Relaxed surfaces of TbW2Si2C (P4/mmm)

Miller indices refer to the conventional cell with roughly a = 4.1 Å, c = 5.4 Å. A slab's termination, or an adsorbate's site, needn't be the most stable one. Unless it was free, the lattice is the bulk crystal's, which may come from another functional.

A (001) slab (4 C, 8 Si, 4 Tb and 8 W atoms), relaxed in RPBE:
24
Lattice="4.232 0 0 0 8.464 0 0 0 26.1162" pbc="T T F"
Tb 0 0 8.044
Si 2.116 2.022 8.716
Si 2.116 6.442 8.716
C 0 4.232 10.171
W 2.116 4.232 10.298
W 0 2.15 10.382
W 0 6.314 10.382
C 0 0 10.538
W 2.116 0 10.519
Si 2.116 2.167 11.859
Si 2.116 6.297 11.859
Tb 0 4.232 12.983
Tb 0 0 13.133
Si 2.116 2.065 14.257
Si 2.116 6.399 14.257
C 0 4.232 15.578
W 2.116 4.232 15.597
W 0 2.082 15.734
W 0 6.382 15.734
W 2.116 0 15.818
C 0 0 15.945
Si 2.116 2.21 17.4
Si 2.116 6.254 17.4
Tb 0 4.232 18.073

A (001) slab with H added as an adsorbate (8 C, 1 H, 16 Si, 8 Tb and 16 W atoms), relaxed in RPBE with the first 30 atoms held:
49
Lattice="8.464 0 0 0 8.464 0 0 0 26.1162" pbc="T T F"
Tb 0 0 6.794
Tb 4.232 0 6.794
Si 2.116 2.022 7.466
Si 6.348 2.022 7.466
Si 2.116 6.442 7.466
Si 6.348 6.442 7.466
C 0 4.232 8.921
C 4.232 4.232 8.921
W 2.116 4.232 9.048
W 6.348 4.232 9.048
W 0 2.15 9.132
W 4.232 2.15 9.132
W 0 6.314 9.132
W 4.232 6.314 9.132
C 0 0 9.288
W 2.116 0 9.269
C 4.232 0 9.288
W 6.348 0 9.269
Si 2.116 2.167 10.609
Si 6.348 2.167 10.609
Si 2.116 6.297 10.609
Si 6.348 6.297 10.609
Tb 0 4.232 11.733
Tb 4.232 4.232 11.733
Tb 0 0 11.883
Tb 4.232 0 11.883
Si 2.116 2.065 13.007
Si 6.348 2.065 13.007
Si 2.116 6.399 13.007
Si 6.348 6.399 13.007
C 4.238 4.236 14.297
W 6.348 4.23 14.34
C 8.458 4.236 14.297
W 2.116 4.233 14.374
W 4.24 2.083 14.51
W 8.456 2.083 14.51
W 0 6.386 14.49
W 4.232 6.386 14.49
W 6.348 0.005 14.561
W 2.116 8.451 14.57
C 4.237 8.46 14.69
C 8.459 8.46 14.69
Si 2.116 2.205 15.993
Si 6.348 6.26 16.148
Si 6.348 2.226 16.179
Si 2.116 6.235 16.167
Tb 4.279 4.273 16.809
Tb 8.417 4.273 16.809
H 2.116 2.633 17.531

A (001) slab with H added as an adsorbate (8 C, 1 H, 16 Si, 8 Tb and 16 W atoms), relaxed in RPBE with the first 30 atoms held:
49
Lattice="8.464 0 0 0 8.464 0 0 0 26.1162" pbc="T T F"
Tb 0 0 6.794
Tb 4.232 0 6.794
Si 2.116 2.022 7.466
Si 6.348 2.022 7.466
Si 2.116 6.442 7.466
Si 6.348 6.442 7.466
C 0 4.232 8.921
C 4.232 4.232 8.921
W 2.116 4.232 9.048
W 6.348 4.232 9.048
W 0 2.15 9.132
W 4.232 2.15 9.132
W 0 6.314 9.132
W 4.232 6.314 9.132
C 0 0 9.288
W 2.116 0 9.269
C 4.232 0 9.288
W 6.348 0 9.269
Si 2.116 2.167 10.609
Si 6.348 2.167 10.609
Si 2.116 6.297 10.609
Si 6.348 6.297 10.609
Tb 0 4.232 11.733
Tb 4.232 4.232 11.733
Tb 0 0 11.883
Tb 4.232 0 11.883
Si 2.116 2.065 13.007
Si 6.348 2.065 13.007
Si 2.116 6.399 13.007
Si 6.348 6.399 13.007
W 6.348 4.232 14.349
C 0 4.232 14.435
W 2.116 4.232 14.372
C 4.232 4.232 14.435
W 6.348 0 14.514
W 0.022 2.088 14.483
W 4.21 2.088 14.483
W 0.022 6.376 14.483
W 4.21 6.376 14.483
W 2.116 0 14.58
C 0.003 0 14.749
C 4.229 0 14.749
Si 6.348 2.147 16.011
Si 6.348 6.317 16.011
Si 2.116 2.237 16.161
Si 2.116 6.227 16.161
Tb 4.434 4.232 16.912
Tb 8.262 4.232 16.912
H 6.348 4.232 18.08

A (001) slab with N added as an adsorbate (8 C, 1 N, 16 Si, 8 Tb and 16 W atoms), relaxed in RPBE with the first 30 atoms held:
49
Lattice="8.464 0 0 0 8.464 0 0 0 26.1162" pbc="T T F"
Tb 0 0 6.794
Tb 4.232 0 6.794
Si 2.116 2.022 7.466
Si 6.348 2.022 7.466
Si 2.116 6.442 7.466
Si 6.348 6.442 7.466
C 0 4.232 8.921
C 4.232 4.232 8.921
W 2.116 4.232 9.048
W 6.348 4.232 9.048
W 0 2.15 9.132
W 4.232 2.15 9.132
W 0 6.314 9.132
W 4.232 6.314 9.132
C 0 0 9.288
W 2.116 0 9.269
C 4.232 0 9.288
W 6.348 0 9.269
Si 2.116 2.167 10.609
Si 6.348 2.167 10.609
Si 2.116 6.297 10.609
Si 6.348 6.297 10.609
Tb 0 4.232 11.733
Tb 4.232 4.232 11.733
Tb 0 0 11.883
Tb 4.232 0 11.883
Si 2.116 2.065 13.007
Si 6.348 2.065 13.007
Si 2.116 6.399 13.007
Si 6.348 6.399 13.007
W 2.116 4.248 14.33
C 4.233 4.243 14.434
W 6.348 4.228 14.377
C 8.463 4.243 14.434
W 4.242 2.099 14.483
W 8.454 2.099 14.483
W 4.238 6.374 14.485
W 8.459 6.374 14.485
W 2.116 0.005 14.573
W 6.348 0.017 14.575
C 4.24 8.463 14.718
C 8.456 8.463 14.718
Si 2.116 2.142 16.044
Si 2.116 6.341 16.107
Si 6.348 6.259 16.148
Si 6.348 2.191 16.163
Tb 0.176 4.147 16.952
Tb 4.056 4.147 16.952
N 2.116 3.067 17.508

A (001) slab with N added as an adsorbate (8 C, 1 N, 16 Si, 8 Tb and 16 W atoms), relaxed in RPBE with the first 30 atoms held:
49
Lattice="8.464 0 0 0 8.464 0 0 0 26.1162" pbc="T T F"
Tb 0 0 6.794
Tb 4.232 0 6.794
Si 2.116 2.022 7.466
Si 6.348 2.022 7.466
Si 2.116 6.442 7.466
Si 6.348 6.442 7.466
C 0 4.232 8.921
C 4.232 4.232 8.921
W 2.116 4.232 9.048
W 6.348 4.232 9.048
W 0 2.15 9.132
W 4.232 2.15 9.132
W 0 6.314 9.132
W 4.232 6.314 9.132
C 0 0 9.288
W 2.116 0 9.269
C 4.232 0 9.288
W 6.348 0 9.269
Si 2.116 2.167 10.609
Si 6.348 2.167 10.609
Si 2.116 6.297 10.609
Si 6.348 6.297 10.609
Tb 0 4.232 11.733
Tb 4.232 4.232 11.733
Tb 0 0 11.883
Tb 4.232 0 11.883
Si 2.116 2.065 13.007
Si 6.348 2.065 13.007
Si 2.116 6.399 13.007
Si 6.348 6.399 13.007
W 2.116 4.232 14.338
C 0 4.232 14.416
C 4.232 4.232 14.416
W 6.348 0 14.456
W 0.025 2.078 14.504
W 4.207 2.077 14.504
W 6.348 4.232 14.504
W 0.025 6.387 14.504
W 4.207 6.387 14.504
W 2.116 0 14.591
C 4.256 0 14.705
C 8.44 0 14.705
Si 6.348 2.23 16.112
Si 6.348 6.234 16.112
Si 2.116 2.158 16.151
Si 2.116 6.306 16.151
N 6.348 4.232 16.627
Tb 0.178 4.232 16.859
Tb 4.054 4.232 16.859
